Relaxed structures from a DFT study of a free-standing (11-20) film of 6 cation layers cut from α (corundum, R-3c) Al2O3; indexed on a 4.8 × 4.8 × 13.0 Å cell, in-plane lattice relaxed, with areas as cut, bare

They can include metastable forms, forms that only their symmetry keeps from distorting, and reference structures, such as a clean host or a free molecule. Many lattices were held, and may come from another functional. Learned potentials proposed many of the starting structures, and made any amorphous part.

A film (24 Al and 36 O atoms), relaxed in r2SCAN+rVV10 with the lattice free:
60
Lattice="5.1324 0.0169 0 0.7346 6.8638 0 0 0 27.8" pbc="T T F"
O 3.096 5.151 7.007
O 0.784 0.67 7.27
O 4.67 2.768 7.27
Al 4.355 4.404 7.91
Al 1.837 5.897 7.909
Al 4.273 1.079 7.994
Al 1.182 2.358 7.993
O 1.207 4.119 8.565
O 4.982 6.184 8.566
O 2.727 1.719 8.791
O 5.293 1.727 9.495
O 3.755 4.096 9.623
O 2.435 6.206 9.623
Al 1.957 4.461 10.278
Al 4.233 5.841 10.278
Al 1.614 1.009 10.36
Al 3.841 2.428 10.36
O 3.407 0.671 11.039
O 2.048 2.766 11.039
O 5.661 5.159 11.224
O 3.095 5.151 11.787
O 0.84 0.659 11.997
O 4.614 2.778 11.997
Al 4.174 1.026 12.71
Al 1.281 2.412 12.71
Al 4.53 4.475 12.706
Al 1.66 5.827 12.706
O 1.204 4.097 13.433
O 4.985 6.204 13.433
O 2.727 1.719 13.623
O 5.294 1.727 14.177
O 3.771 4.106 14.367
O 2.419 6.196 14.367
Al 1.608 1.017 15.09
Al 3.847 2.421 15.09
Al 1.964 4.466 15.094
Al 4.226 5.835 15.094
O 3.407 0.668 15.803
O 2.048 2.77 15.803
O 5.661 5.159 16.013
O 3.095 5.151 16.576
O 0.841 0.663 16.761
O 4.614 2.775 16.761
Al 4.18 1.017 17.44
Al 1.274 2.42 17.44
Al 4.524 4.469 17.522
Al 1.667 5.832 17.522
O 1.189 4.087 18.177
O 5.001 6.214 18.177
O 2.727 1.719 18.305
O 5.293 1.727 19.008
O 3.773 4.127 19.235
O 2.416 6.175 19.234
Al 1.706 1.071 19.806
Al 3.748 2.367 19.807
Al 1.789 4.396 19.89
Al 4.403 5.905 19.891
O 3.35 0.678 20.53
O 2.104 2.759 20.53
O 5.662 5.159 20.793
